Relaxed structures from a DFT study of Tl on In's site at the antiphase boundary on (110) in InP (F-43m)

They can include metastable forms and reference structures, such as a clean host or a free molecule. Learned potentials proposed many of the starting structures, and made any amorphous part.

A guest at one site (In95P96Tl), relaxed in r2SCAN:
192
Lattice="0 11.8138 0 -12.5304 0 0 0 0 33.4291" pbc="T T T"
P -8.352 4.755 0.993
P -4.177 4.755 0.993
P 0.001 4.756 0.995
P -8.354 10.666 0.996
P -4.175 10.666 0.996
P 0.001 10.667 0.994
In -10.441 3.281 1.076
In -6.264 3.28 1.072
In -2.087 3.281 1.076
In -10.442 9.191 1.072
In -6.264 9.193 1.073
In -2.086 9.191 1.072
In -8.354 0.334 3.074
In -4.174 0.334 3.074
In 0.001 0.329 3.078
In -8.349 6.238 3.068
In -4.179 6.238 3.068
In 0.001 6.239 3.07
P -10.442 1.807 3.173
P -6.264 1.806 3.171
P -2.086 1.807 3.173
P -10.437 7.707 3.162
P -6.264 7.717 3.169
P -2.091 7.708 3.162
P -8.352 4.771 5.146
P -4.176 4.77 5.146
P 0.001 4.769 5.147
P 0.001 10.661 5.137
In -10.445 9.209 5.25
P -8.355 10.676 5.15
P -4.173 10.676 5.15
In -10.441 3.303 5.268
In -6.264 3.305 5.262
In -2.087 3.302 5.268
In -6.264 9.215 5.261
In -2.084 9.209 5.25
In -8.356 0.202 7.323
In -4.172 0.202 7.323
P -6.264 1.73 7.35
In -8.35 6.096 7.324
In -4.179 6.096 7.324
In 0.001 6.089 7.328
P -10.442 7.63 7.343
P -6.264 7.637 7.348
P -2.086 7.63 7.343
Tl -12.528 0.102 7.445
P -10.429 1.74 7.355
P -2.098 1.739 7.356
P -10.431 2.716 9.343
P -6.264 2.706 9.342
P -2.098 2.716 9.343
P -10.416 8.591 9.343
P -6.265 8.612 9.341
P -2.113 8.592 9.342
In 0.001 4.239 9.363
In -8.347 4.251 9.365
In -4.182 4.251 9.365
In -8.344 10.161 9.354
In -4.185 10.161 9.354
In 0.001 10.052 9.481
In -10.429 1.137 11.423
In -6.265 1.13 11.427
In -2.1 1.138 11.423
In -10.435 7.022 11.441
In -6.264 7.043 11.433
In -2.094 7.023 11.44
P 0.001 5.566 11.545
P -8.351 11.473 11.544
P -4.178 11.473 11.544
P -8.344 5.567 11.551
P -4.184 5.568 11.551
P 0 11.494 11.567
P -10.441 2.623 13.525
P -6.265 2.619 13.526
P -2.089 2.623 13.525
P -10.442 8.531 13.525
P -6.265 8.534 13.528
P -2.087 8.531 13.525
In -8.351 4.095 13.626
In -4.178 4.095 13.626
In 0.001 4.096 13.623
In -8.353 10.006 13.623
In -4.176 10.006 13.623
In 0 10.006 13.636
In -10.44 1.149 15.623
In -6.265 1.146 15.624
In -2.089 1.149 15.623
In -10.442 7.054 15.623
In -6.265 7.055 15.623
In -2.088 7.054 15.623
P -8.353 5.58 15.701
P -4.177 5.58 15.7
P 0 5.579 15.699
P -8.354 11.486 15.701
P -4.176 11.486 15.701
P 0 11.489 15.707
P -10.442 2.627 17.714
P -6.265 2.626 17.713
P -2.088 2.627 17.714
P -10.442 8.532 17.713
P -6.265 8.533 17.714
P -2.088 8.532 17.713
In -8.353 4.102 17.792
In -4.177 4.102 17.792
In 0 4.102 17.791
In -8.354 10.008 17.791
In -4.176 10.008 17.792
In 0 10.007 17.795
In -10.442 1.145 19.79
In -6.265 1.144 19.79
In -2.089 1.145 19.79
In -10.442 7.051 19.79
In -6.265 7.051 19.791
In -2.089 7.051 19.79
P -8.353 5.577 19.888
P -4.177 5.577 19.888
P 0 5.577 19.887
P -8.354 11.484 19.887
P -4.177 11.484 19.887
P 0 11.485 19.889
P -10.442 2.616 21.866
P -6.265 2.615 21.866
P -2.089 2.616 21.866
P -10.442 8.523 21.866
P -6.265 8.523 21.866
P -2.089 8.523 21.866
In -8.354 4.082 21.982
In -4.177 4.082 21.982
In 0 4.082 21.982
In -8.354 9.989 21.982
In -4.177 9.989 21.982
In 0 9.988 21.983
In -10.442 1.29 24.047
In -6.265 1.29 24.047
In -2.088 1.29 24.047
In -10.442 7.197 24.047
In -6.265 7.197 24.047
In -2.088 7.197 24.047
P -8.354 5.659 24.067
P -4.177 5.659 24.067
P 0 5.659 24.066
P -8.354 11.566 24.067
P -4.177 11.566 24.067
P 0 11.566 24.067
In -10.442 3.143 26.08
In -6.265 3.143 26.079
In -2.088 3.143 26.08
P -8.353 4.681 26.058
P -4.177 4.681 26.058
P 0 4.68 26.058
In -10.442 9.05 26.079
In -6.265 9.05 26.08
In -2.088 9.05 26.079
P -8.354 10.588 26.058
P -4.177 10.588 26.058
P 0 10.588 26.058
In -8.353 0.35 28.145
In -4.176 0.35 28.145
In 0 0.351 28.144
In -8.353 6.257 28.145
In -4.177 6.257 28.145
In 0 6.257 28.144
P -10.442 1.817 28.259
P -6.265 1.816 28.259
P -2.088 1.817 28.259
P -10.442 7.723 28.258
P -6.265 7.723 28.259
P -2.088 7.723 28.258
P -8.353 4.761 30.237
P -4.177 4.761 30.237
P 0 4.761 30.237
P -8.353 10.668 30.238
P -4.176 10.668 30.238
P 0.001 10.668 30.236
In -10.441 3.288 30.336
In -6.265 3.287 30.336
In -2.088 3.288 30.336
In -10.442 9.194 30.335
In -6.265 9.194 30.336
In -2.088 9.194 30.335
In -8.354 0.33 32.335
In -4.175 0.33 32.335
In 0.001 0.33 32.333
In -8.353 6.237 32.335
In -4.176 6.237 32.335
In 0.001 6.237 32.335
P -10.442 1.805 32.412
P -6.265 1.803 32.41
P -2.087 1.805 32.412
P -10.441 7.712 32.41
P -6.265 7.712 32.412
P -2.088 7.712 32.41

A guest at one site (In95P96Tl), relaxed in r2SCAN:
192
Lattice="0 11.8138 0 -12.5304 0 0 0 0 33.4291" pbc="T T T"
P -8.354 4.761 0.995
P -4.177 4.76 0.998
P 0 4.761 0.995
P -8.351 10.662 0.99
P -4.177 10.673 0.993
P -0.003 10.662 0.99
In -10.442 3.285 1.062
In -6.265 3.285 1.075
In -2.088 3.286 1.075
In -10.442 9.192 1.072
In -6.26 9.193 1.068
In -2.093 9.193 1.068
In -8.35 0.327 3.069
In -4.177 0.335 3.075
In -0.004 0.327 3.069
P -10.442 1.787 3.134
In -4.177 6.244 3.074
In -8.348 6.252 3.065
In -0.005 6.252 3.065
P -6.266 1.808 3.171
P -2.088 1.808 3.171
P -10.442 7.718 3.17
P -6.26 7.725 3.167
P -2.093 7.725 3.167
P -8.314 4.801 5.15
P -4.176 4.774 5.151
P -0.038 4.801 5.15
P -8.354 10.678 5.153
P -4.177 10.679 5.153
P 0 10.678 5.153
Tl -10.441 3.303 5.281
In -6.258 3.303 5.265
In -2.095 3.303 5.265
In -10.442 9.211 5.268
In -6.265 9.212 5.268
In -2.088 9.212 5.268
In -8.341 0.178 7.34
In -4.177 0.188 7.334
In -0.012 0.178 7.341
In -8.35 6.101 7.34
In -4.177 6.097 7.334
In -0.004 6.101 7.34
P -10.442 1.691 7.398
P -6.264 1.727 7.354
P -2.089 1.727 7.354
P -10.442 7.634 7.355
P -6.262 7.638 7.36
P -2.091 7.638 7.36
P -6.265 2.704 9.346
P -2.089 2.704 9.346
P -10.442 8.61 9.348
P -10.442 2.697 9.367
In -12.529 4.239 9.366
In -8.355 4.239 9.367
In -4.177 4.242 9.366
P -6.259 8.61 9.354
P -2.094 8.611 9.354
In -8.349 10.142 9.374
In -0.004 10.142 9.375
In -4.177 10.153 9.371
In -6.266 1.127 11.434
In -2.088 1.127 11.434
In -10.442 7.032 11.434
In -6.264 7.03 11.436
In -2.09 7.03 11.436
In -10.442 1.124 11.451
P -8.353 5.565 11.548
P -4.177 5.563 11.549
P 0 5.566 11.548
P -8.353 11.473 11.551
P -4.177 11.477 11.552
P 0 11.473 11.552
P -10.442 2.623 13.538
P -6.266 2.621 13.529
P -2.087 2.621 13.529
P -10.442 8.527 13.528
P -6.264 8.527 13.528
P -2.089 8.527 13.529
In -8.353 4.096 13.626
In -4.177 4.093 13.626
In -0.001 4.096 13.626
In -8.353 10 13.627
In -4.177 10.002 13.625
In -0.001 10 13.627
In -10.442 1.144 15.63
In -6.265 1.144 15.624
In -2.088 1.144 15.624
In -10.442 7.052 15.625
In -6.264 7.052 15.625
In -2.089 7.052 15.625
P -8.353 5.578 15.702
P -4.177 5.576 15.702
P 0 5.578 15.702
P -8.353 11.483 15.703
P -4.177 11.484 15.702
P 0 11.483 15.703
P -10.442 2.624 17.718
P -6.265 2.623 17.714
P -2.088 2.623 17.714
P -10.442 8.53 17.715
P -6.265 8.53 17.715
P -2.089 8.53 17.715
In -8.353 4.099 17.792
In -4.177 4.098 17.792
In 0 4.099 17.792
In -8.353 10.005 17.793
In -4.177 10.006 17.793
In 0 10.005 17.793
In -10.442 1.141 19.792
In -6.265 1.142 19.791
In -2.088 1.142 19.791
In -10.442 7.048 19.791
In -6.265 7.048 19.791
In -2.089 7.048 19.791
P -8.353 5.575 19.888
P -4.177 5.574 19.888
P 0 5.575 19.888
P -8.353 11.481 19.888
P -4.177 11.482 19.888
P 0 11.482 19.889
P -10.442 2.614 21.867
P -6.265 2.614 21.867
P -2.088 2.614 21.867
P -10.442 8.521 21.866
P -6.265 8.521 21.867
P -2.089 8.521 21.867
In -8.353 4.08 21.982
In -4.177 4.079 21.982
In 0 4.08 21.982
In -8.353 9.986 21.982
In -4.177 9.987 21.982
In 0 9.986 21.982
In -10.442 1.288 24.046
In -6.265 1.288 24.047
In -2.088 1.288 24.047
In -10.442 7.195 24.047
In -6.265 7.195 24.047
In -2.089 7.195 24.047
P -8.353 5.658 24.067
P -4.177 5.657 24.067
P 0 5.658 24.067
P -8.354 11.564 24.067
P -4.177 11.565 24.067
P 0 11.564 24.067
In -10.442 3.143 26.076
In -6.265 3.142 26.079
In -2.088 3.142 26.079
P -8.354 4.68 26.058
P -4.177 4.679 26.059
P 0 4.68 26.058
In -10.442 9.049 26.078
In -6.265 9.049 26.078
In -2.089 9.049 26.078
P -8.353 10.586 26.058
P -4.177 10.587 26.058
P 0 10.586 26.058
In -8.353 0.35 28.143
In 0 0.35 28.143
In -4.177 0.351 28.144
In -8.353 6.258 28.143
In -4.177 6.257 28.144
In 0 6.258 28.143
P -10.442 1.815 28.255
P -6.266 1.816 28.259
P -2.088 1.816 28.259
P -10.442 7.724 28.259
P -6.265 7.724 28.258
P -2.089 7.723 28.258
P -8.354 4.763 30.236
P -4.177 4.761 30.237
P 0 4.763 30.236
P -8.353 10.668 30.237
P -4.177 10.67 30.238
P 0 10.669 30.237
In -10.442 3.289 30.328
In -6.266 3.288 30.335
In -2.088 3.288 30.335
In -10.442 9.195 30.335
In -6.264 9.195 30.334
In -2.089 9.195 30.334
In -8.353 0.332 32.333
In -4.177 0.336 32.332
In 0 0.332 32.333
In -8.353 6.238 32.333
In -4.177 6.235 32.333
In 0 6.238 32.333
P -10.442 1.806 32.402
P -6.266 1.809 32.412
P -2.087 1.809 32.412
P -10.442 7.713 32.411
P -6.264 7.712 32.409
P -2.09 7.712 32.409

A guest at one site (In95P96Tl), relaxed in r2SCAN:
192
Lattice="0 11.8138 0 -12.5304 0 0 0 0 33.4291" pbc="T T T"
P -8.348 4.767 0.994
P -4.181 4.767 0.994
P 0 4.761 0.998
P 0 10.633 0.952
P -8.354 10.667 0.998
P -4.176 10.667 0.998
In -10.436 3.293 1.071
In -6.265 3.286 1.075
In -2.093 3.293 1.071
In -10.433 9.181 1.068
In -6.265 9.193 1.074
In -2.096 9.181 1.068
In -8.348 0.334 3.075
In -4.182 0.334 3.075
Tl 0.001 0.327 3.065
In -8.352 6.244 3.075
In -4.178 6.244 3.075
In 0.001 6.242 3.075
P -10.408 1.836 3.175
P -6.265 1.812 3.173
P -2.122 1.836 3.175
P -10.441 7.716 3.172
P -6.265 7.72 3.172
P -2.088 7.716 3.172
P -8.349 4.778 5.156
P -4.181 4.778 5.156
P 0 4.772 5.154
P -8.354 10.677 5.153
P -4.175 10.677 5.153
P 0 10.655 5.192
In -10.437 3.313 5.276
In -6.265 3.306 5.268
In -2.093 3.313 5.275
In -10.436 9.202 5.274
In -6.265 9.213 5.268
In -2.093 9.202 5.274
In -8.354 0.189 7.333
In -4.176 0.189 7.333
In 0 0.195 7.347
In -8.347 6.096 7.339
In -4.183 6.096 7.339
In 0 6.094 7.336
P -10.44 1.729 7.357
P -6.265 1.727 7.354
P -2.089 1.73 7.357
P -10.438 7.627 7.361
P -6.265 7.639 7.358
P -2.091 7.627 7.361
P -10.44 2.706 9.35
P -6.265 2.701 9.348
P -2.089 2.706 9.35
P -10.441 8.611 9.349
P -6.265 8.615 9.35
P -2.089 8.611 9.349
In -8.351 4.241 9.369
In -4.179 4.241 9.369
In 0 4.242 9.369
In 0 10.147 9.374
In -8.354 10.151 9.368
In -4.176 10.151 9.368
In -10.442 1.128 11.435
In -6.265 1.125 11.434
In -2.088 1.128 11.435
In -10.441 7.034 11.435
In -6.265 7.035 11.434
In -2.088 7.034 11.435
P -8.353 5.568 11.549
P -4.177 5.568 11.549
P 0 5.569 11.549
P -8.354 11.475 11.549
P -4.176 11.475 11.549
P 0 11.475 11.552
P -10.442 2.623 13.528
P -6.265 2.622 13.527
P -2.088 2.623 13.528
P -10.442 8.529 13.528
P -6.265 8.53 13.528
P -2.088 8.529 13.528
In -8.353 4.097 13.625
In -4.177 4.097 13.625
In 0 4.097 13.625
In -8.353 10.003 13.625
In -4.176 10.003 13.625
In 0 10.003 13.627
In -10.441 1.146 15.624
In -6.265 1.146 15.623
In -2.088 1.146 15.624
In -10.441 7.053 15.624
In -6.265 7.053 15.624
In -2.088 7.053 15.624
P -8.353 5.578 15.701
P -4.177 5.578 15.701
P 0 5.578 15.701
P -8.353 11.485 15.701
P -4.176 11.485 15.701
P 0 11.486 15.702
P -10.441 2.625 17.714
P -6.265 2.624 17.714
P -2.088 2.625 17.714
P -10.441 8.531 17.714
P -6.265 8.532 17.714
P -2.088 8.531 17.714
In -8.353 4.099 17.791
In -4.177 4.099 17.791
In 0.001 4.099 17.792
In -8.353 10.006 17.791
In -4.176 10.006 17.791
In 0.001 10.006 17.792
In -10.441 1.142 19.79
In -6.265 1.142 19.79
In -2.088 1.142 19.79
In -10.441 7.049 19.79
In -6.265 7.049 19.79
In -2.088 7.049 19.79
P -8.353 5.575 19.887
P -4.176 5.575 19.887
P 0.001 5.575 19.887
P -8.353 11.482 19.887
P -4.176 11.482 19.887
P 0.001 11.483 19.887
P -10.441 2.614 21.866
P -6.265 2.614 21.866
P -2.088 2.614 21.866
P -10.441 8.521 21.865
P -6.265 8.521 21.866
P -2.088 8.521 21.866
In -8.353 4.08 21.981
In -4.176 4.08 21.981
In 0.001 4.08 21.981
In -8.353 9.987 21.981
In -4.176 9.987 21.981
In 0.001 9.987 21.98
In -10.441 1.288 24.046
In -6.265 1.288 24.046
In -2.088 1.288 24.046
In -10.441 7.195 24.045
In -6.265 7.195 24.046
In -2.088 7.195 24.046
P -8.353 5.657 24.066
P -4.176 5.657 24.066
P 0.001 5.657 24.066
P -8.353 11.564 24.066
P -4.176 11.564 24.066
P 0.001 11.564 24.064
In -10.441 3.142 26.078
In -6.265 3.142 26.078
In -2.088 3.142 26.078
P -8.353 4.679 26.057
P -4.177 4.679 26.057
P 0.001 4.679 26.058
In -10.441 9.048 26.077
In -6.265 9.049 26.078
In -2.088 9.048 26.077
P -8.353 10.586 26.058
P -4.176 10.586 26.058
P 0.001 10.586 26.055
In -8.354 0.35 28.143
In -4.175 0.35 28.143
In 0.001 0.35 28.137
In -8.352 6.257 28.143
In -4.177 6.257 28.143
In 0.001 6.256 28.144
P -10.442 1.816 28.258
P -6.265 1.814 28.257
P -2.088 1.816 28.258
P -10.441 7.722 28.257
P -6.265 7.724 28.259
P -2.088 7.722 28.257
P -8.351 4.759 30.235
P -4.178 4.759 30.235
P 0.001 4.76 30.237
P -8.354 10.67 30.238
P -4.175 10.67 30.238
P 0.001 10.668 30.228
In -10.441 3.287 30.335
In -6.265 3.284 30.334
In -2.088 3.287 30.335
In -10.441 9.194 30.333
In -6.265 9.198 30.333
In -2.088 9.194 30.333
In -8.354 0.331 32.336
In -4.176 0.331 32.336
In 0.001 0.333 32.321
In -8.348 6.237 32.328
In -4.181 6.237 32.328
In 0.001 6.236 32.333
P -10.442 1.807 32.414
P -6.265 1.806 32.414
P -2.088 1.808 32.414
P -10.438 7.707 32.405
P -6.265 7.718 32.41
P -2.091 7.707 32.405

A guest at one site (In95P96Tl), relaxed in r2SCAN:
192
Lattice="0 11.8138 0 -12.5304 0 0 0 0 33.4291" pbc="T T T"
P -8.317 4.789 0.998
P -4.176 4.763 0.999
P -0.035 4.789 0.998
P -8.353 10.667 0.998
P -4.176 10.67 0.999
P 0 10.667 0.998
Tl -10.441 3.283 1.088
In -6.258 3.283 1.076
In -2.094 3.283 1.076
In -10.442 9.192 1.076
In -6.263 9.193 1.076
In -2.089 9.193 1.076
In -8.345 0.323 3.083
In -4.176 0.335 3.077
In -0.008 0.323 3.083
In -4.176 6.242 3.077
In -8.348 6.251 3.082
In -0.005 6.251 3.082
P -10.442 1.775 3.218
P -6.265 1.809 3.174
P -2.087 1.809 3.174
P -10.442 7.718 3.174
P -6.259 7.723 3.177
P -2.093 7.723 3.177
P -8.353 4.771 5.153
P -4.176 4.77 5.153
P 0.001 4.771 5.153
P -8.35 10.67 5.161
P -4.176 10.681 5.157
P -0.003 10.67 5.161
In -10.441 3.305 5.281
In -6.265 3.304 5.269
In -2.087 3.304 5.269
In -10.441 9.209 5.271
In -6.259 9.21 5.275
In -2.093 9.21 5.275
In -8.353 0.189 7.338
In -4.176 0.191 7.338
In 0 0.189 7.338
In -8.353 6.094 7.336
In -4.176 6.092 7.336
In 0 6.094 7.335
P -10.441 1.727 7.364
P -6.265 1.727 7.356
P -2.087 1.727 7.356
P -10.441 7.631 7.356
P -6.263 7.63 7.358
P -2.089 7.63 7.358
P -6.265 2.704 9.348
P -2.087 2.704 9.349
P -10.441 8.61 9.347
P -6.264 8.61 9.348
P -2.088 8.61 9.348
P -10.441 2.704 9.355
In -8.353 4.242 9.37
In -4.176 4.24 9.369
In 0.001 4.241 9.369
In -8.353 10.148 9.368
In -4.176 10.148 9.368
In 0.001 10.148 9.368
In -10.441 1.125 11.437
In -6.265 1.126 11.433
In -2.087 1.125 11.433
In -10.441 7.034 11.434
In -6.264 7.033 11.434
In -2.088 7.033 11.434
P -8.353 5.568 11.549
P -4.176 5.567 11.548
P 0 5.568 11.549
P -8.353 11.473 11.549
P -4.176 11.474 11.548
P 0.001 11.473 11.549
P -10.441 2.622 13.529
P -6.265 2.621 13.527
P -2.088 2.621 13.527
P -10.441 8.528 13.528
P -6.264 8.528 13.528
P -2.088 8.528 13.528
In -8.353 4.095 13.625
In -4.176 4.095 13.624
In 0 4.095 13.625
In -8.353 10.002 13.625
In -4.176 10.002 13.625
In 0 10.002 13.625
In -10.441 1.145 15.624
In -6.265 1.145 15.623
In -2.088 1.145 15.623
In -10.441 7.052 15.623
In -6.264 7.052 15.623
In -2.088 7.052 15.623
P -8.353 5.577 15.701
P -4.176 5.577 15.701
P 0 5.577 15.701
P -8.353 11.484 15.701
P -4.176 11.484 15.701
P 0.001 11.484 15.701
P -10.441 2.624 17.713
P -6.265 2.624 17.713
P -2.088 2.624 17.713
P -10.441 8.531 17.713
P -6.264 8.531 17.713
P -2.088 8.531 17.713
In -8.353 4.099 17.791
In -4.176 4.099 17.791
In 0 4.099 17.791
In -8.353 10.005 17.791
In -4.176 10.006 17.791
In 0 10.005 17.791
In -10.442 1.142 19.789
In -6.265 1.142 19.79
In -2.088 1.142 19.79
In -10.442 7.049 19.789
In -6.265 7.049 19.789
In -2.088 7.049 19.79
P -8.353 5.575 19.887
P -4.176 5.575 19.887
P 0 5.575 19.887
P -8.353 11.482 19.887
P -4.176 11.482 19.887
P 0 11.482 19.887
P -10.442 2.614 21.864
P -6.265 2.614 21.866
P -2.088 2.614 21.866
P -10.442 8.521 21.865
P -6.264 8.521 21.865
P -2.088 8.521 21.865
In -8.353 4.08 21.98
In -4.176 4.079 21.981
In 0 4.08 21.98
In -8.353 9.986 21.98
In -4.176 9.987 21.981
In 0 9.986 21.98
In -10.442 1.287 24.043
In -6.265 1.288 24.046
In -2.088 1.288 24.046
In -10.442 7.195 24.046
In -6.264 7.195 24.045
In -2.088 7.195 24.045
P -8.353 5.658 24.065
P -4.176 5.657 24.066
P 0 5.658 24.065
P -8.353 11.564 24.066
P -4.176 11.564 24.066
P 0 11.564 24.066
In -10.442 3.143 26.072
In -6.266 3.142 26.078
In -2.087 3.142 26.078
P -8.353 4.68 26.056
P -4.176 4.678 26.057
P 0.001 4.68 26.056
In -10.442 9.049 26.078
In -6.264 9.049 26.078
In -2.089 9.049 26.078
P -8.353 10.586 26.057
P -4.176 10.588 26.058
P 0 10.586 26.057
In -8.353 0.35 28.142
In -4.176 0.354 28.142
In 0 0.35 28.142
In -8.353 6.257 28.143
In -4.176 6.254 28.143
In 0 6.257 28.143
P -10.442 1.816 28.251
P -6.266 1.818 28.259
P -2.087 1.818 28.259
P -10.442 7.722 28.258
P -6.263 7.721 28.257
P -2.09 7.721 28.257
P -8.353 4.763 30.238
P -4.176 4.762 30.24
P 0 4.763 30.238
P -8.35 10.664 30.232
P -4.176 10.674 30.236
P -0.002 10.664 30.232
In -10.442 3.289 30.326
In -6.265 3.288 30.337
In -2.088 3.288 30.337
In -10.441 9.194 30.334
In -6.26 9.196 30.33
In -2.093 9.196 30.33
In -8.348 0.323 32.33
In -4.176 0.332 32.335
In -0.004 0.323 32.33
In -8.349 6.247 32.328
In -4.176 6.239 32.336
In -0.004 6.247 32.328
P -10.442 1.784 32.379
P -6.266 1.806 32.414
P -2.087 1.806 32.414
P -10.442 7.716 32.412
P -6.26 7.721 32.41
P -2.093 7.721 32.41
